Relaxed structures from a DFT study of an O vacancy in amorphous In-Zn oxide (In:Zn = 2:1)

They can include metastable forms and reference structures, such as a clean host or a free molecule. Learned potentials proposed many of the starting structures, and made any amorphous part.

A periodic cell (In48O95Zn24, charge +2), relaxed in r2SCAN:
167
Lattice="13.0218 0 0 0 13.0218 0 0 0 13.0218" pbc="T T T"
In 0.003 7.546 0.114
In 0.602 1.673 0.196
O 3.695 4.763 0.265
O 2.191 7.678 0.354
O 2.676 1.17 0.47
O 10.927 8.015 0.485
O 2.473 10.976 0.627
Zn 12.798 4.68 0.742
Zn 9.934 6.304 0.812
O 5.348 1.946 0.942
Zn 3.212 9.275 0.896
O 6.318 12.279 0.95
Zn 7.204 8.797 1.009
O 0.314 12.82 1.004
In 7.144 2.98 1.08
O 10.873 4.368 1.056
In 5.723 5.976 1.05
In 3.438 2.932 1.224
O 5.162 9.33 1.31
O 0.962 3.319 1.412
In 8.393 11.908 1.385
O 10.22 0.078 1.473
O 7.641 6.948 1.468
O 11.532 10.407 1.461
O 0.295 6.324 1.82
In 2.318 12.581 1.904
O 8.464 9.914 2.134
In 2.34 6.804 2.303
In 10.542 8.855 2.437
In 12.05 12.101 2.451
O 4.413 6.636 2.647
O 8.502 2.831 2.652
O 6.264 4.435 2.654
O 10.337 6.508 2.733
O 2.649 8.894 2.878
Zn 9.509 1.069 3.088
O 3.144 3.737 3.099
In 10.337 4.146 3.084
In 5.759 12.633 3.068
O 7.878 12.9 3.245
O 3.752 0.023 3.254
In 4.786 8.789 3.319
O 0.999 11.647 3.398
In 8.349 6.833 3.504
In 1.165 3.514 3.666
O 12.3 8.61 3.676
In 12.514 6.521 3.8
O 1.07 1.417 3.867
In 4.624 4.848 3.901
O 5.77 10.644 3.867
O 12.3 4.457 4.017
O 6.748 8.068 4.007
In 1.074 9.717 4.068
O 11.178 12.889 4.066
O 10.573 2.361 4.16
O 1.663 6.393 4.213
In 7.816 10.013 4.248
In 7.38 3.456 4.33
O 9.503 8.618 4.299
O 8.819 5.011 4.45
Zn 12.301 1.422 4.496
Zn 2.324 0.042 4.705
O 5.816 12.891 5.313
O 5.458 3.407 5.37
O 4.273 8.776 5.438
O 8.908 11.339 5.448
O 4.712 6.099 5.544
Zn 7.784 0.021 5.599
Zn 10.854 11.777 5.598
O 8.037 2.04 5.719
O 1.488 4.177 5.711
In 11.187 8.693 5.688
O 11.523 6.599 5.758
In 2.745 7.227 5.809
O 12.272 10.481 5.825
O 1.28 8.711 5.883
In 4.827 10.946 5.86
O 2.746 11.477 5.944
Zn 5.071 1.519 5.982
In 6.128 7.764 6.013
O 3.147 1.164 6.168
In 10.145 2.283 6.247
Zn 9.639 5.924 6.171
O 12.394 2.364 6.317
Zn 2.344 2.781 6.501
In 12.564 4.565 6.454
O 7.924 6.749 6.49
O 6.706 9.827 6.484
O 10.727 0.254 6.822
O 10.481 4.324 6.941
In 1.079 10.418 7.114
In 4.85 4.765 7.163
Zn 12.638 0.745 7.273
O 9.89 9.03 7.308
In 8.48 10.631 7.462
Zn 7.335 2.629 7.602
O 7.987 12.727 7.635
Zn 2.889 12.829 7.555
O 3.087 6.189 7.66
O 0.939 12.488 7.801
O 5.777 1.526 7.895
O 3.497 3.396 8.018
O 6.678 4.466 8.061
O 5.634 7.574 8.091
O 4.778 11.325 8.077
O 9.167 2.275 8.189
O 0.28 5.004 8.419
In 7.459 6.403 8.499
Zn 5.774 9.533 8.505
O 2.409 9.446 8.564
In 9.829 0.249 8.749
In 6.279 12.678 8.841
O 12.704 10.303 8.852
In 9.715 4.119 8.976
O 9.53 6.193 9.043
In 3.606 7.691 9.025
O 11.967 0.871 9.148
In 2.245 4.726 9.145
In 10.888 9.311 9.076
Zn 4.445 2.056 9.156
O 9.783 11.166 9.21
O 7.138 10.628 9.253
O 3.401 0.273 9.374
O 12.159 7.786 9.766
In 0.055 12.206 9.787
In 3.611 11.089 9.969
In 12.401 5.816 10.113
In 0.894 8.984 10.087
O 4.639 9.131 10.175
O 3.916 5.266 10.347
O 1.988 7.17 10.345
In 12.626 2.365 10.385
O 1.503 3.162 10.366
O 11.295 4.01 10.374
O 7.302 6.939 10.528
O 8.42 3.68 10.581
O 6.672 0.471 10.733
O 9.606 0.835 10.686
O 1.643 11.005 10.657
Zn 2.53 1.458 10.765
Zn 9.35 7.136 10.797
O 9.792 9.008 10.914
In 8.337 10.62 10.889
Zn 7.976 1.831 10.992
O 4.349 2.219 11.121
O 0.859 0.667 11.286
Zn 5.989 8.194 11.297
Zn 7.573 5.219 11.427
Zn 4.745 4.036 11.648
O 11.899 11.76 11.641
O 4.574 11.767 11.699
In 3.115 6.391 11.981
O 0.01 5.74 12.101
O 9.421 5.709 12.122
O 0.032 9.324 12.097
In 10.072 3.615 12.232
O 7.014 9.598 12.239
In 5.25 0.602 12.322
In 10.508 0.262 12.407
O 11.719 2.099 12.352
O 4.983 7.137 12.523
In 10.971 9.943 12.469
In 0.794 11.318 12.543
O 9.294 11.406 12.542
O 6.405 4.444 12.715
O 8.63 2.177 12.874
Zn 5.514 10.72 12.981

A periodic cell (In48O95Zn24, charge +2), relaxed in HSE06:
167
Lattice="13.0218 0 0 0 13.0218 0 0 0 13.0218" pbc="T T T"
In 0.037 7.548 0.111
In 0.582 1.657 0.213
O 3.673 4.757 0.265
O 2.204 7.67 0.372
O 2.642 1.18 0.527
O 10.974 8.015 0.492
O 2.462 10.979 0.63
Zn 12.804 4.696 0.756
Zn 10.005 6.295 0.793
O 5.335 1.964 0.89
Zn 3.213 9.284 0.918
In 5.707 5.972 1.049
Zn 7.19 8.802 1.012
O 6.343 12.283 0.965
O 0.3 12.805 1.003
In 7.125 2.989 1.073
O 10.874 4.365 1.059
In 3.433 2.935 1.227
O 5.159 9.352 1.327
O 0.93 3.304 1.412
In 8.406 11.891 1.386
O 10.208 0.073 1.452
O 7.587 6.953 1.483
O 11.492 10.406 1.478
O 0.311 6.339 1.828
In 2.307 12.568 1.911
O 8.462 9.909 2.138
In 2.347 6.816 2.32
In 10.561 8.83 2.442
In 12.049 12.086 2.449
O 8.482 2.838 2.643
O 6.24 4.416 2.647
O 4.411 6.629 2.649
O 10.322 6.517 2.72
O 2.668 8.891 2.892
Zn 9.498 1.075 3.066
O 3.125 3.751 3.092
In 10.334 4.144 3.084
In 5.774 12.589 3.075
O 7.884 12.88 3.246
O 3.767 13.003 3.234
In 4.806 8.783 3.327
O 0.987 11.614 3.376
In 8.342 6.836 3.474
In 1.151 3.491 3.654
O 12.311 8.595 3.682
In 12.536 6.514 3.812
O 1.063 1.409 3.881
In 4.619 4.84 3.896
O 5.791 10.626 3.896
O 12.298 4.458 3.981
O 6.764 8.069 4.032
In 1.079 9.701 4.055
O 11.186 12.88 4.054
O 10.557 2.363 4.157
O 1.669 6.428 4.228
In 7.835 10.004 4.235
In 7.382 3.458 4.32
O 9.514 8.613 4.288
O 8.806 5.021 4.423
Zn 12.287 1.417 4.506
Zn 2.374 0.061 4.703
O 5.815 12.881 5.308
O 5.471 3.413 5.354
O 4.293 8.77 5.437
O 4.709 6.092 5.534
O 8.896 11.312 5.46
Zn 7.78 0.012 5.605
Zn 10.846 11.777 5.593
O 8.04 2.051 5.715
O 1.447 4.161 5.689
O 11.524 6.598 5.748
In 11.173 8.683 5.687
In 2.76 7.25 5.809
O 12.248 10.46 5.849
O 1.318 8.75 5.875
In 4.84 10.943 5.88
Zn 5.085 1.518 5.986
In 6.137 7.767 6.028
O 2.774 11.492 5.96
O 3.158 1.187 6.167
In 10.138 2.283 6.247
Zn 9.631 5.918 6.164
O 12.372 2.361 6.327
Zn 2.357 2.807 6.498
In 12.557 4.556 6.466
O 7.912 6.737 6.506
O 6.692 9.821 6.532
O 10.711 0.257 6.824
O 10.483 4.32 6.938
In 4.86 4.783 7.149
In 1.072 10.427 7.113
Zn 12.608 0.743 7.296
O 9.899 9.026 7.318
In 8.482 10.618 7.471
Zn 2.876 12.838 7.545
Zn 7.34 2.635 7.602
O 7.995 12.713 7.639
O 3.092 6.22 7.657
O 0.923 12.483 7.799
O 5.789 1.519 7.893
O 3.514 3.425 8
O 6.662 4.469 8.062
O 5.63 7.568 8.096
O 4.794 11.343 8.102
O 9.178 2.277 8.192
O 0.296 5.053 8.406
In 7.447 6.391 8.504
Zn 5.792 9.542 8.517
O 2.396 9.463 8.563
In 9.821 0.237 8.749
In 6.3 12.678 8.843
O 12.71 10.305 8.866
In 9.729 4.117 8.979
O 9.51 6.175 9.037
In 3.594 7.725 9.013
Zn 4.451 2.051 9.144
In 2.251 4.732 9.123
In 10.904 9.31 9.071
O 11.955 0.851 9.176
O 9.791 11.15 9.197
O 7.158 10.639 9.277
O 3.38 0.281 9.361
O 12.173 7.786 9.762
In 0.063 12.202 9.79
In 3.621 11.107 9.974
In 12.419 5.821 10.112
In 0.897 8.997 10.089
O 4.638 9.144 10.163
O 1.468 3.147 10.274
In 12.609 2.354 10.396
O 11.31 4.016 10.367
O 3.87 5.257 10.363
O 2.018 7.224 10.368
O 7.302 6.93 10.523
O 8.446 3.681 10.577
O 6.623 0.539 10.701
O 9.569 0.759 10.696
Zn 2.499 1.472 10.721
O 1.652 11.02 10.656
Zn 9.343 7.128 10.784
O 9.824 8.999 10.915
In 8.367 10.586 10.893
Zn 7.992 1.831 11.002
O 4.307 2.224 11.109
O 0.847 0.682 11.3
Zn 5.984 8.191 11.295
Zn 7.585 5.209 11.436
O 11.913 11.747 11.647
Zn 4.715 4.031 11.659
O 4.572 11.785 11.706
In 3.125 6.406 11.984
O 9.431 5.708 12.124
O 0.005 5.752 12.098
O 0.049 9.328 12.106
In 10.072 3.62 12.235
O 7.015 9.597 12.234
In 5.231 0.623 12.291
O 11.703 2.085 12.345
In 10.519 0.23 12.395
O 4.982 7.136 12.528
In 10.991 9.932 12.479
In 0.806 11.321 12.536
O 9.308 11.375 12.544
O 6.391 4.454 12.712
O 8.618 2.221 12.874
Zn 5.541 10.744 12.983

A periodic cell (In48O95Zn24), relaxed in r2SCAN:
167
Lattice="13.0218 0 0 0 13.0218 0 0 0 13.0218" pbc="T T T"
Zn 5.635 10.877 0.016
O 3.663 4.804 0.184
O 2.611 1.085 0.325
In 0.017 7.611 0.287
O 2.202 7.706 0.432
O 5.044 2.017 0.557
O 10.92 8.079 0.583
O 2.466 11.009 0.657
Zn 12.837 4.661 0.761
Zn 10.138 6.248 0.769
In 6.912 2.74 0.927
In 5.769 5.9 1.008
Zn 7.194 8.758 0.977
Zn 3.229 9.326 0.974
O 0.237 12.848 1.048
In 3.166 2.993 1.078
O 10.866 4.225 1.062
O 0.949 3.215 1.195
O 6.486 12.273 1.153
O 5.186 9.396 1.288
O 7.632 6.912 1.437
O 10.088 0.132 1.548
In 8.471 11.765 1.503
O 11.503 10.55 1.559
O 0.338 6.293 1.924
In 2.314 12.66 1.894
O 8.495 9.79 2.144
In 2.368 6.791 2.382
O 6.14 4.296 2.473
In 10.561 8.911 2.478
O 4.454 6.646 2.606
O 7.384 1.78 2.737
O 10.461 6.403 2.735
In 11.987 12.253 2.667
O 2.986 3.971 2.927
O 2.694 8.895 2.947
Zn 9.175 1.031 3.048
In 10.517 4.193 3.12
In 5.837 12.671 3.134
O 3.795 0.127 3.211
In 4.868 8.782 3.306
O 1.132 11.723 3.448
In 8.399 6.739 3.462
O 12.348 8.681 3.677
O 8.093 12.351 3.71
O 1.026 1.446 3.788
In 4.59 4.855 3.818
In 1.241 3.503 3.915
In 12.544 6.595 3.909
O 5.775 10.639 3.884
O 10.444 2.213 3.95
O 8.663 4.724 3.965
O 6.798 8.023 3.967
O 12.364 4.48 4.121
In 7.198 3.291 4.173
O 9.5 8.437 4.246
In 1.123 9.794 4.151
O 1.691 6.397 4.305
In 7.928 10.056 4.279
Zn 12.242 1.329 4.421
Zn 2.324 0.024 4.659
O 5.344 3.385 5.267
O 5.759 12.934 5.298
Zn 11.149 11.994 5.355
O 4.756 6.095 5.485
O 4.375 8.766 5.463
O 9.636 10.748 5.51
Zn 7.705 0.119 5.593
In 11.117 8.948 5.621
O 8.056 2.105 5.678
In 2.82 7.258 5.847
O 12.486 10.574 5.75
In 4.862 10.904 5.844
Zn 4.886 1.532 5.918
O 1.561 4.143 5.871
O 11.613 6.778 5.853
O 1.397 8.749 5.937
In 6.235 7.764 5.981
O 2.785 11.463 5.971
O 2.998 1.2 6.119
O 12.325 2.409 6.136
In 10.144 2.38 6.168
O 6.957 9.832 6.301
In 12.586 4.661 6.494
O 7.922 6.613 6.49
O 10.745 0.331 6.65
Zn 9.871 6.502 6.847
Zn 2.086 2.669 6.928
O 10.476 4.412 6.92
In 4.795 4.726 7.057
In 1.123 10.416 7.186
Zn 12.721 0.984 7.412
O 9.948 8.65 7.39
In 8.643 10.496 7.398
O 8.017 12.593 7.443
Zn 7.344 2.657 7.517
Zn 2.828 12.825 7.48
O 5.812 1.484 7.703
O 3.147 6.204 7.666
O 0.882 12.473 7.85
O 4.904 11.151 8.007
O 3.626 3.39 8.095
O 6.578 4.399 8.083
O 5.679 7.648 8.073
O 9.166 2.242 8.152
O 0.339 5.208 8.347
In 7.339 6.324 8.51
In 9.792 0.193 8.619
O 1.129 2.21 8.561
Zn 5.857 9.507 8.637
O 2.457 9.454 8.685
In 6.268 12.65 8.708
In 9.739 4.115 8.926
O 9.452 6.203 8.933
O 12.722 10.243 8.883
O 9.914 11.066 9.026
In 2.259 4.657 9.125
In 3.649 7.6 9.127
In 10.957 9.162 9.113
O 11.732 0.839 9.206
Zn 4.804 2.137 9.2
O 7.219 10.695 9.244
O 3.556 0.074 9.254
In 12.968 12.212 9.802
Zn 2.335 1.432 9.948
O 12.197 7.706 9.921
In 3.579 10.999 9.948
In 12.709 2.516 10.15
In 0.885 9.003 10.181
O 4.672 9.083 10.243
O 11.274 4.051 10.316
O 3.954 5.453 10.274
In 12.703 5.728 10.292
O 6.181 0.961 10.414
O 8.466 3.611 10.549
O 7.322 6.909 10.537
O 1.951 7.217 10.468
O 9.022 0.181 10.628
O 1.592 11.073 10.73
O 1.069 4.066 10.771
Zn 9.37 7.132 10.774
In 8.465 10.792 10.847
Zn 7.86 1.768 10.938
O 3.844 2.421 10.882
O 9.803 9.034 10.929
O 0.845 0.873 11.046
Zn 7.602 5.171 11.425
Zn 6.086 8.24 11.365
Zn 4.647 4.082 11.563
O 4.625 11.758 11.657
O 11.865 11.81 11.662
In 4.573 0.745 12.014
In 3.163 6.477 12.019
O 9.418 5.7 12.117
O 11.555 1.983 12.162
In 10.089 3.614 12.175
O 0.019 9.351 12.202
O 7.078 9.698 12.23
O 12.518 5.897 12.349
In 10.311 0.273 12.364
O 5.057 7.152 12.548
In 10.97 9.954 12.537
O 6.359 4.356 12.595
In 0.735 11.31 12.64
O 9.344 11.35 12.641
O 8.606 2.121 12.819
In 0.497 1.602 13.007

A periodic cell (In48O95Zn24), relaxed in HSE06:
167
Lattice="13.0218 0 0 0 13.0218 0 0 0 13.0218" pbc="T T T"
Zn 5.641 10.887 0.011
O 3.631 4.804 0.185
O 2.607 1.08 0.346
In 0.039 7.612 0.276
O 2.203 7.707 0.443
O 5.034 2.04 0.525
O 10.951 8.084 0.59
Zn 10.223 6.231 0.741
O 2.447 10.997 0.66
Zn 12.849 4.667 0.762
In 6.886 2.77 0.932
In 5.749 5.911 1.014
Zn 7.181 8.777 0.99
Zn 3.235 9.329 0.993
O 0.236 12.83 1.039
In 3.149 2.993 1.077
O 0.957 3.21 1.145
O 10.88 4.218 1.062
O 6.499 12.253 1.175
O 5.184 9.412 1.317
O 7.583 6.928 1.444
O 10.069 0.127 1.505
In 8.483 11.757 1.497
O 11.483 10.551 1.563
O 0.347 6.31 1.923
In 2.314 12.64 1.887
O 8.501 9.796 2.154
In 2.359 6.827 2.397
O 6.124 4.314 2.477
In 10.576 8.907 2.477
O 4.432 6.639 2.613
O 7.416 1.839 2.721
O 10.463 6.4 2.721
In 11.993 12.245 2.663
Zn 9.182 1.049 3.007
O 2.993 3.913 2.951
O 2.705 8.902 2.967
In 10.518 4.207 3.118
In 5.836 12.614 3.143
O 3.802 0.073 3.193
In 4.88 8.769 3.321
In 8.4 6.748 3.42
O 1.136 11.708 3.442
O 12.356 8.669 3.678
O 8.086 12.36 3.699
O 1.019 1.458 3.794
In 4.58 4.847 3.814
O 10.434 2.236 3.945
In 1.246 3.498 3.942
O 8.659 4.746 3.94
In 12.552 6.588 3.909
O 5.787 10.615 3.916
O 6.806 8.013 3.984
O 12.373 4.481 4.098
In 7.209 3.31 4.167
O 9.51 8.431 4.225
In 1.118 9.792 4.154
O 1.695 6.411 4.31
In 7.934 10.045 4.284
Zn 12.229 1.354 4.407
Zn 2.343 0.027 4.649
O 5.36 3.393 5.259
O 5.755 12.928 5.287
Zn 11.138 11.968 5.377
O 4.74 6.081 5.481
O 4.393 8.756 5.47
O 9.62 10.726 5.509
Zn 7.699 0.131 5.586
In 11.109 8.926 5.617
O 8.061 2.123 5.672
O 11.609 6.767 5.841
In 2.829 7.267 5.844
O 12.472 10.541 5.764
Zn 4.891 1.533 5.909
O 1.532 4.142 5.882
O 1.43 8.771 5.933
In 4.861 10.898 5.856
In 6.245 7.762 5.992
O 2.799 11.465 5.977
O 3.001 1.212 6.118
O 12.304 2.41 6.139
In 10.14 2.374 6.171
O 6.971 9.82 6.317
In 12.575 4.654 6.505
O 7.913 6.62 6.523
O 10.742 0.329 6.657
Zn 2.084 2.674 6.941
O 10.482 4.401 6.935
Zn 9.866 6.492 6.862
In 4.789 4.731 7.05
In 1.119 10.415 7.187
Zn 12.703 0.981 7.423
O 9.973 8.654 7.397
In 8.652 10.496 7.398
O 8.027 12.59 7.441
Zn 7.341 2.666 7.508
Zn 2.813 12.829 7.473
O 5.816 1.481 7.7
O 3.154 6.24 7.67
O 0.871 12.455 7.844
O 4.924 11.175 8.004
O 9.167 2.241 8.148
O 3.61 3.421 8.097
O 6.559 4.409 8.073
O 5.684 7.656 8.079
O 0.34 5.226 8.341
In 7.325 6.317 8.52
In 9.793 0.19 8.623
O 1.104 2.187 8.553
Zn 5.866 9.525 8.628
O 2.457 9.481 8.689
In 6.292 12.654 8.701
In 9.739 4.102 8.935
O 9.437 6.179 8.938
O 12.725 10.242 8.894
O 9.91 11.057 9.023
In 2.259 4.703 9.122
In 3.648 7.636 9.121
In 10.97 9.161 9.114
O 11.73 0.821 9.221
Zn 4.791 2.123 9.182
O 3.531 0.071 9.253
O 7.232 10.707 9.254
In 12.979 12.209 9.799
Zn 2.321 1.441 9.948
O 12.218 7.7 9.905
In 3.578 11.016 9.954
In 12.708 2.509 10.151
In 0.888 9.009 10.178
O 4.678 9.106 10.228
O 11.273 4.033 10.317
O 3.933 5.461 10.287
In 12.681 5.715 10.283
O 6.187 0.944 10.403
O 8.468 3.607 10.542
O 7.316 6.894 10.538
O 1.991 7.269 10.481
O 9.047 0.19 10.634
O 1.056 4.075 10.732
O 1.591 11.078 10.732
Zn 9.355 7.118 10.773
In 8.474 10.755 10.846
O 3.848 2.41 10.869
O 9.823 9.02 10.926
Zn 7.865 1.759 10.953
O 0.834 0.884 11.052
Zn 7.612 5.155 11.44
Zn 6.073 8.231 11.363
Zn 4.618 4.083 11.577
O 4.602 11.776 11.672
O 11.876 11.795 11.659
In 4.576 0.757 12.001
In 3.166 6.487 12.026
O 9.43 5.684 12.12
O 11.546 1.967 12.171
In 10.081 3.593 12.186
O 0.02 9.349 12.2
O 7.071 9.694 12.226
In 10.34 0.239 12.342
O 12.531 5.908 12.342
In 10.979 9.945 12.541
O 6.337 4.383 12.604
O 5.039 7.167 12.566
In 0.738 11.299 12.632
O 9.349 11.326 12.626
O 8.567 2.173 12.826
In 0.494 1.582 13.012

A periodic cell (In48O95Zn24), relaxed in r2SCAN:
167
Lattice="13.0218 0 0 0 13.0218 0 0 0 13.0218" pbc="T T T"
O 3.631 4.817 0.167
O 2.615 1.087 0.345
In 13.009 7.573 0.29
O 2.2 7.691 0.427
O 5.039 2.054 0.559
O 10.888 8.052 0.609
O 2.467 10.992 0.687
Zn 12.786 4.646 0.756
In 6.911 2.785 0.922
Zn 9.856 6.33 0.855
In 5.848 5.934 1.024
Zn 7.245 8.742 0.985
Zn 3.239 9.302 0.964
In 3.151 3.013 1.055
O 10.807 4.308 1.082
O 6.428 12.282 1.077
O 0.247 12.835 1.06
O 0.92 3.208 1.222
O 5.208 9.36 1.278
In 8.426 11.767 1.431
O 10.105 0.113 1.502
O 7.772 6.897 1.49
O 11.576 10.521 1.544
O 0.351 6.256 1.91
In 2.314 12.661 1.91
O 8.522 9.789 2.131
In 2.402 6.715 2.346
O 6.182 4.325 2.472
In 10.584 8.932 2.502
O 4.498 6.648 2.598
O 7.404 1.828 2.709
In 11.968 12.242 2.663
O 10.445 6.459 2.835
O 2.975 4.053 2.886
O 2.714 8.85 2.923
Zn 9.173 1.036 2.979
In 10.506 4.194 3.133
In 5.853 12.676 3.11
O 3.811 0.11 3.225
In 4.872 8.775 3.294
O 1.136 11.707 3.469
O 8.033 12.375 3.495
In 8.463 6.78 3.661
O 12.397 8.653 3.674
O 1.047 1.416 3.777
In 4.624 4.841 3.804
O 10.451 2.193 3.925
In 1.25 3.475 3.869
In 12.572 6.559 3.877
O 5.763 10.632 3.873
O 8.684 4.723 4.035
O 6.838 8.061 3.971
O 12.374 4.455 4.104
In 1.179 9.764 4.094
In 7.232 3.265 4.198
O 1.703 6.409 4.287
O 9.573 8.623 4.343
In 7.893 10.108 4.253
Zn 12.251 1.316 4.399
Zn 2.342 0.006 4.673
O 5.357 3.355 5.245
O 5.857 12.888 5.311
O 4.347 8.76 5.441
Zn 11.04 11.974 5.385
O 4.775 6.085 5.469
O 9.212 11.227 5.54
Zn 7.855 12.972 5.614
O 8.082 2.009 5.663
In 11.285 8.825 5.66
O 1.587 4.099 5.83
In 2.802 7.266 5.836
O 12.367 10.588 5.795
Zn 4.952 1.474 5.916
O 11.642 6.72 5.851
O 1.335 8.757 5.919
In 4.877 10.91 5.851
In 6.21 7.769 5.969
O 2.789 11.445 5.973
O 3.051 1.175 6.118
O 12.335 2.383 6.114
In 10.151 2.352 6.157
O 7.964 6.638 6.389
O 6.883 9.815 6.359
In 12.617 4.597 6.477
O 10.773 0.331 6.698
Zn 9.893 6.434 6.818
Zn 2.12 2.641 6.914
O 10.499 4.39 6.901
In 4.811 4.704 7.029
In 1.105 10.43 7.174
O 9.962 8.755 7.324
Zn 12.718 0.968 7.422
In 8.578 10.531 7.442
Zn 7.362 2.583 7.504
Zn 2.851 12.814 7.492
O 3.144 6.203 7.637
O 7.98 12.654 7.595
O 5.79 1.492 7.734
O 0.9 12.466 7.854
O 6.627 4.391 8.003
O 4.877 11.154 8.027
O 9.188 2.249 8.147
O 3.636 3.397 8.089
O 5.685 7.613 8.05
O 0.355 5.197 8.317
In 7.359 6.315 8.446
O 1.135 2.195 8.542
Zn 5.838 9.491 8.599
In 9.791 0.205 8.661
O 2.443 9.442 8.668
In 6.222 12.656 8.774
In 9.749 4.111 8.915
O 9.465 6.21 8.871
O 12.72 10.255 8.884
In 2.271 4.657 9.108
In 3.643 7.584 9.11
In 10.948 9.182 9.091
O 9.888 11.067 9.063
O 11.744 0.831 9.233
Zn 4.804 2.16 9.224
O 3.56 0.074 9.271
O 7.186 10.66 9.276
In 12.993 12.212 9.822
O 12.19 7.697 9.856
In 3.567 10.982 9.946
Zn 2.343 1.444 9.953
In 12.717 2.516 10.153
In 0.874 8.989 10.167
O 4.667 9.055 10.227
O 11.279 4.062 10.309
O 3.966 5.464 10.258
In 12.724 5.728 10.263
O 6.185 0.977 10.462
O 8.466 3.626 10.528
O 7.332 6.904 10.477
O 1.944 7.202 10.451
O 9.044 0.216 10.669
O 1.086 4.052 10.742
Zn 9.379 7.117 10.743
In 8.465 10.757 10.848
O 1.591 11.044 10.754
O 3.847 2.422 10.901
O 9.815 9.008 10.918
Zn 7.873 1.785 10.967
O 0.856 0.877 11.053
Zn 6.1 8.222 11.332
Zn 7.588 5.173 11.379
Zn 4.641 4.093 11.573
O 4.621 11.747 11.641
O 11.883 11.794 11.675
In 4.598 0.736 12.042
In 3.178 6.493 12.006
O 9.391 5.721 12.11
O 11.57 2.013 12.179
In 10.094 3.655 12.184
O 0.005 9.308 12.194
O 7.09 9.66 12.234
O 12.573 5.867 12.314
In 10.356 0.266 12.356
O 5.093 7.136 12.545
In 10.966 9.919 12.54
O 6.357 4.394 12.589
O 9.359 11.323 12.622
In 0.726 11.26 12.675
O 8.608 2.183 12.831
In 0.502 1.587 13.018
Zn 5.62 10.837 13.012

A periodic cell (In48O95Zn24), relaxed in HSE06:
167
Lattice="13.0218 0 0 0 13.0218 0 0 0 13.0218" pbc="T T T"
In 0.5 1.573 0.001
O 3.594 4.813 0.168
In 0.013 7.582 0.275
O 2.61 1.083 0.364
O 2.202 7.702 0.435
O 5.032 2.074 0.522
O 10.925 8.063 0.611
O 2.449 10.983 0.684
Zn 12.809 4.659 0.753
Zn 9.979 6.301 0.818
In 6.883 2.819 0.928
In 5.816 5.948 1.026
Zn 7.232 8.766 0.99
Zn 3.252 9.312 0.976
O 0.247 12.819 1.049
In 3.138 3.006 1.058
O 10.83 4.301 1.081
O 6.452 12.257 1.105
O 0.93 3.205 1.177
O 5.208 9.381 1.309
In 8.446 11.763 1.438
O 10.089 0.113 1.461
O 7.714 6.917 1.475
O 11.547 10.525 1.552
O 0.361 6.284 1.91
In 2.315 12.641 1.9
O 8.526 9.796 2.144
In 2.39 6.777 2.363
O 6.166 4.354 2.477
In 10.6 8.926 2.501
O 4.47 6.644 2.607
O 7.446 1.902 2.693
In 11.975 12.237 2.657
O 10.445 6.462 2.802
Zn 9.183 1.061 2.939
O 2.997 3.957 2.925
O 2.726 8.871 2.942
In 10.511 4.206 3.132
In 5.853 12.612 3.12
O 3.821 0.054 3.204
In 4.885 8.763 3.311
O 1.143 11.695 3.463
O 8.032 12.403 3.494
In 8.446 6.785 3.552
O 12.405 8.641 3.677
O 1.038 1.425 3.784
In 4.611 4.834 3.802
O 10.444 2.221 3.921
In 1.256 3.467 3.897
In 12.588 6.555 3.881
O 5.79 10.603 3.907
O 8.683 4.756 4.007
O 6.845 8.042 3.994
O 12.384 4.462 4.082
In 1.172 9.766 4.099
In 7.247 3.291 4.194
O 1.715 6.42 4.292
O 9.576 8.602 4.317
In 7.904 10.083 4.259
Zn 12.238 1.333 4.391
Zn 2.364 0.004 4.662
O 5.38 3.365 5.242
O 5.846 12.875 5.303
O 4.37 8.745 5.447
Zn 11.031 11.946 5.407
O 4.76 6.07 5.469
O 9.2 11.196 5.534
Zn 7.843 12.98 5.601
O 8.085 2.033 5.66
In 11.262 8.802 5.653
O 1.553 4.097 5.843
O 11.628 6.711 5.836
In 2.816 7.275 5.837
O 12.353 10.548 5.806
Zn 4.958 1.476 5.908
O 1.371 8.776 5.912
In 4.885 10.899 5.869
In 6.224 7.757 5.989
O 2.81 11.443 5.979
O 3.053 1.184 6.114
O 12.31 2.384 6.119
In 10.145 2.343 6.162
O 6.885 9.799 6.391
In 12.603 4.588 6.491
O 7.939 6.63 6.461
O 10.764 0.326 6.7
Zn 9.87 6.407 6.821
Zn 2.118 2.644 6.924
O 10.5 4.379 6.915
In 4.811 4.706 7.025
In 1.104 10.423 7.175
O 9.976 8.765 7.332
Zn 12.703 0.964 7.429
In 8.584 10.532 7.444
Zn 7.361 2.595 7.499
Zn 2.839 12.816 7.483
O 3.147 6.237 7.642
O 7.993 12.649 7.587
O 5.796 1.485 7.728
O 0.889 12.447 7.843
O 6.598 4.393 8.02
O 4.895 11.178 8.033
O 9.19 2.249 8.145
O 3.619 3.425 8.087
O 5.68 7.615 8.065
O 0.352 5.214 8.311
O 1.111 2.175 8.533
In 7.338 6.302 8.478
Zn 5.85 9.505 8.593
In 9.791 0.202 8.666
O 2.441 9.464 8.67
In 6.249 12.659 8.765
In 9.75 4.098 8.927
O 9.449 6.184 8.885
O 12.722 10.253 8.891
In 2.269 4.699 9.101
In 3.641 7.614 9.112
In 10.959 9.182 9.09
O 9.882 11.059 9.065
O 11.745 0.814 9.242
Zn 4.792 2.149 9.201
O 3.533 0.072 9.269
O 7.2 10.672 9.284
O 12.208 7.695 9.844
In 13.003 12.209 9.813
In 3.57 11 9.949
Zn 2.328 1.451 9.951
In 12.716 2.509 10.152
In 0.876 8.996 10.162
O 4.67 9.079 10.214
O 11.28 4.044 10.311
O 3.941 5.473 10.27
In 12.704 5.718 10.254
O 6.192 0.959 10.45
O 8.469 3.622 10.524
O 7.326 6.89 10.495
O 1.975 7.249 10.465
O 9.073 0.236 10.674
O 1.074 4.06 10.702
Zn 9.369 7.103 10.74
O 1.592 11.051 10.747
In 8.471 10.711 10.849
O 3.851 2.414 10.881
O 9.835 8.995 10.916
Zn 7.877 1.778 10.982
O 0.844 0.886 11.057
Zn 6.078 8.211 11.335
Zn 7.602 5.154 11.404
Zn 4.61 4.094 11.584
O 4.596 11.766 11.657
O 11.894 11.782 11.669
In 4.599 0.751 12.02
In 3.168 6.495 12.015
O 9.411 5.702 12.111
O 11.563 1.997 12.187
In 10.089 3.627 12.192
O 0.007 9.316 12.191
O 7.079 9.657 12.227
In 10.383 0.232 12.334
O 12.597 5.885 12.305
In 10.977 9.918 12.542
O 6.329 4.423 12.599
O 5.058 7.158 12.566
O 9.361 11.3 12.608
In 0.735 11.261 12.657
O 8.569 2.238 12.839
Zn 5.631 10.854 13.007
